Relaxed structures: Pm-3m ZrIr3(111) on P63/mmc Hf3Al3C5(0001)

1 cell of ZrIr3(111) on 3 of Hf3Al3C5(0001), with [1-10] along [1-100]; the film is strained by +2.9% and +2.9% in the plane and −1.2% along its normal. The learned potential PET-MAD placed the film on the substrate, for up to three pairs of terminations. DFT then relaxed up to 6 Å on each side of the interface, with the rest of the substrate held and the rest of the film rigid, and the same atoms of each slab alone.

The interface (9 Al, 15 C, 9 Hf, 18 Ir and 6 Zr atoms), relaxed in r2SCAN+rVV10:
57
Lattice="0 5.737 0 -4.9684 -2.8685 0 0 0 40.32" pbc="T T F"
Al -3.315 -0.002 7.401
Al -1.659 2.866 7.401
Al -0.003 5.735 7.401
C -1.659 0.953 7.621
C -3.315 3.822 7.621
C -0.003 3.822 7.621
Al -3.311 -1.911 9.581
Al -4.967 0.957 9.581
Al -1.655 0.957 9.581
C -3.312 0.001 10.491
C 0 0.001 10.491
C -1.656 2.869 10.491
Hf -1.657 -0.957 11.873
Hf -3.313 1.912 11.873
Hf -0.001 1.911 11.873
C -3.312 -1.912 13.169
C -1.656 0.956 13.169
C 0 3.825 13.169
Hf -3.311 -0.001 14.524
Hf -4.967 2.867 14.508
Hf -1.655 2.868 14.502
C -4.966 -0.957 15.859
C -3.311 1.91 15.859
C -1.655 4.78 15.859
Hf -1.643 0.965 17.152
Hf -3.307 3.809 17.153
Hf -0.013 3.828 17.152
C -4.965 2.866 18.51
C -1.654 2.867 18.462
C -3.31 -0.003 18.743
Al -0.069 1.886 19.45
Al -3.294 1.98 19.446
Al -1.597 4.732 19.451
Zr -3.306 -0.011 21.764
Ir -0.805 1.438 21.777
Ir -3.296 2.826 21.774
Ir -0.846 4.3 21.782
Ir -4.133 -1.436 23.978
Ir -1.669 -0.029 23.976
Ir -4.117 1.404 23.978
Zr -1.651 2.848 23.984
Ir -2.471 1.413 26.219
Zr -4.965 2.843 26.229
Ir -0.004 2.85 26.22
Ir -2.483 4.273 26.225
Zr -3.313 -0.027 28.466
Ir -0.828 1.407 28.466
Ir -3.313 2.842 28.466
Ir -0.828 4.276 28.466
Ir -4.148 -1.472 30.728
Ir -1.641 -0.025 30.727
Ir -4.144 1.416 30.727
Zr -1.66 2.846 30.743
Ir -2.48 1.404 32.903
Zr -4.964 2.836 32.891
Ir 0 2.835 32.903
Ir -2.49 4.281 32.902

The strained slab of Pm-3m ZrIr3(111) alone (18 Ir and 6 Zr atoms), relaxed in r2SCAN+rVV10:
24
Lattice="0 5.737 0 -4.9684 -2.8685 0 0 0 25.6" pbc="T T F"
Zr -3.308 -0.024 7.218
Ir -0.84 1.438 7.284
Ir -3.275 2.845 7.284
Ir -0.819 4.287 7.29
Ir -4.113 -1.419 9.418
Ir -1.692 -0.012 9.418
Ir -4.106 1.381 9.418
Zr -1.645 2.855 9.454
Ir -4.955 -0.019 11.681
Ir -2.479 1.412 11.682
Zr -4.963 2.848 11.686
Ir -2.481 4.289 11.681
Zr -3.307 -0.022 13.922
Ir -0.823 1.413 13.922
Ir -3.307 2.847 13.922
Ir -0.823 4.281 13.922
Ir -4.142 -1.467 16.183
Ir -1.635 -0.02 16.182
Ir -4.139 1.421 16.182
Zr -1.655 2.851 16.198
Zr -4.959 2.841 18.346
Ir -4.963 -0.028 18.358
Ir -2.474 1.409 18.358
Ir -2.485 4.286 18.357

The interface (9 Al, 15 C, 9 Hf, 18 Ir and 6 Zr atoms), relaxed in r2SCAN+rVV10:
57
Lattice="0 5.737 0 -4.9684 -2.8685 0 0 0 38.4" pbc="T T F"
Al -4.964 -0.955 6.697
Al -3.308 1.913 6.697
Al -1.652 4.782 6.697
C -3.307 -0.001 7.234
C -4.963 2.868 7.234
C -1.651 2.868 7.234
Hf -3.313 -1.913 8.908
Hf -1.657 0.956 8.908
Hf -0.001 3.824 8.908
C -3.313 1.911 10.105
C -0.001 1.911 10.105
C -1.657 4.779 10.105
Hf -3.312 0 11.471
Hf 0 0 11.471
Hf -1.656 2.869 11.471
C -3.312 -1.912 12.828
C -1.656 0.956 12.828
C 0 3.825 12.828
Hf -3.313 1.92 14.058
Hf -0.007 1.908 14.058
Hf -1.649 4.777 14.058
C -0.001 0 15.495
C -1.658 2.869 15.484
C -3.314 0 15.742
Al -1.528 1.039 16.356
Al -3.306 3.671 16.357
Al -0.138 3.895 16.357
Al -3.313 0.001 17.839
C -3.308 -1.882 18.356
C -4.947 0.938 18.354
C -1.685 0.946 18.352
Al -0.002 0.001 18.565
Al -1.658 2.868 18.634
Zr -3.319 0 20.499
Ir -0.894 1.347 20.58
Ir -3.366 2.958 20.582
Ir -0.737 4.296 20.582
Ir -4.164 -1.396 22.764
Ir -1.695 -0.035 22.765
Ir -4.11 1.421 22.763
Zr -1.669 2.865 22.794
Ir -2.493 -1.438 25.018
Zr -0.011 -0.004 25.027
Ir -2.498 1.428 25.018
Ir -0.014 2.863 25.018
Zr -3.328 -0.011 27.261
Ir -0.844 1.423 27.261
Ir -3.328 2.857 27.261
Ir -0.844 4.292 27.261
Ir -4.163 -1.456 29.523
Ir -1.656 -0.009 29.521
Ir -4.16 1.431 29.522
Zr -1.676 2.861 29.538
Ir -2.506 -1.44 31.696
Ir -2.495 1.42 31.698
Ir -0.016 2.85 31.697
Zr -0.011 5.72 31.686
